Relaxed surfaces of O7Se2Nd6 (P-3m1)

Miller indices refer to the conventional cell with roughly a = 4.0 Å, c = 20.1 Å. A slab's termination, or an adsorbate's site, needn't be the most stable one. Unless it was free, the lattice is the bulk crystal's, which may come from another functional.

A (01-13) slab (24 Nd, 28 O and 8 Se atoms), relaxed in r2SCAN:
60
Lattice="3.9569 0 0 -1.9785 22.5188 0 0 0 26.8766" pbc="T T F"
O 0 8.588 8.027
O 1.978 16.492 8.039
O 1.978 0.654 8.292
Se 0 12.093 8.533
Se 1.978 4.197 8.623
Nd 1.978 9.636 8.617
Nd 0 17.506 8.727
Nd 0 1.731 8.809
Nd 0 6.523 9.018
Nd 1.978 14.397 8.973
O 1.978 19.478 9.226
Nd 0 21.196 9.469
O 1.978 7.558 9.785
O 0 15.407 9.767
O 1.978 22.269 10.092
O 1.978 10.208 10.918
O 0 17.99 10.974
O 0 2.381 11.083
Nd 1.978 3.449 11.749
Nd 0 11.271 11.679
Nd 1.978 19.069 11.651
Se 0 5.798 11.888
Se 1.978 13.585 11.851
O 0 20.935 11.942
Nd 1.978 8.125 12.059
Nd 0 15.911 12.067
Nd 0 0.304 12.299
O 0 9.192 12.825
O 1.978 16.969 12.804
O 1.978 1.353 12.924
O 1.978 19.601 13.953
O 1.978 3.986 14.072
O 0 11.763 14.052
Nd 0 20.651 14.578
Nd 0 5.044 14.809
Nd 1.978 12.83 14.817
O 0 0.019 14.935
Se 1.978 7.369 15.025
Se 0 15.157 14.989
Nd 1.978 17.505 15.128
Nd 1.978 1.885 15.225
Nd 0 9.684 15.198
O 0 18.573 15.794
O 0 2.964 15.903
O 1.978 10.747 15.959
O 0 21.204 16.784
O 0 5.547 17.11
O 1.978 13.396 17.091
Nd 1.978 22.278 17.408
O 1.978 1.476 17.65
Nd 1.978 6.558 17.904
Nd 0 14.432 17.859
Nd 0 3.448 18.149
Nd 0 19.223 18.068
Se 0 8.862 18.344
Nd 1.978 11.318 18.26
Se 1.978 16.758 18.254
O 1.978 20.3 18.584
O 1.978 4.462 18.838
O 0 12.367 18.85
